Relaxed structures: ScTa2Ga4

In ScTa2Ga4, every Sc atom was replaced by Y or Zr. Each began in the structure of ScTa2Ga4, and the atoms and the lattice relaxed within its symmetry.

ScTa2Ga4 (I4/mmm), relaxed in SCAN+rVV10 (VASP):
{"group": "I4/mmm", "cell": {"a": 6.562, "c": 5.434}, "sites": [["Ga", "8h", 0.1975, 0.1975, 0.5], ["Sc", "2a", 0, 0, 0], ["Ta", "4d", 0, 0.5, 0.25]]}

ScTa2Ga4 (I4/mmm), relaxed in MS2 (GPAW):
{"group": "I4/mmm", "cell": {"a": 6.592, "c": 5.47}, "sites": [["Ga", "8h", 0.1991, 0.1991, 0.5], ["Sc", "2a", 0, 0, 0], ["Ta", "4d", 0, 0.5, 0.25]]}

YTa2Ga4 (I4/mmm), relaxed in r2SCAN (our DFT code):
{"group": "I4/mmm", "cell": {"a": 6.712, "c": 5.521}, "sites": [["Ga", "8h", 0.1949, 0.1949, 0.5], ["Ta", "4d", 0, 0.5, 0.25], ["Y", "2a", 0, 0, 0]]}

YTa2Ga4 (I4/mmm), relaxed in PBEsol (our DFT code):
{"group": "I4/mmm", "cell": {"a": 6.673, "c": 5.488}, "sites": [["Ga", "8h", 0.1953, 0.1953, 0.5], ["Ta", "4d", 0, 0.5, 0.25], ["Y", "2a", 0, 0, 0]]}

ZrTa2Ga4 (I4/mmm), relaxed in PBEsol (our DFT code):
{"group": "I4/mmm", "cell": {"a": 6.536, "c": 5.464}, "sites": [["Ga", "8h", 0.1965, 0.1965, 0.5], ["Ta", "4d", 0, 0.5, 0.25], ["Zr", "2a", 0, 0, 0]]}

ZrTa2Ga4 (I4/mmm), relaxed in SCAN+rVV10 (VASP):
{"group": "I4/mmm", "cell": {"a": 6.533, "c": 5.433}, "sites": [["Ga", "8h", 0.1961, 0.1961, 0.5], ["Ta", "4d", 0, 0.5, 0.25], ["Zr", "2a", 0, 0, 0]]}

ZrTa2Ga4 (I4/mmm), relaxed in MS2 (GPAW):
{"group": "I4/mmm", "cell": {"a": 6.561, "c": 5.46}, "sites": [["Ga", "8h", 0.1969, 0.1969, 0.5], ["Ta", "4d", 0, 0.5, 0.25], ["Zr", "2a", 0, 0, 0]]}
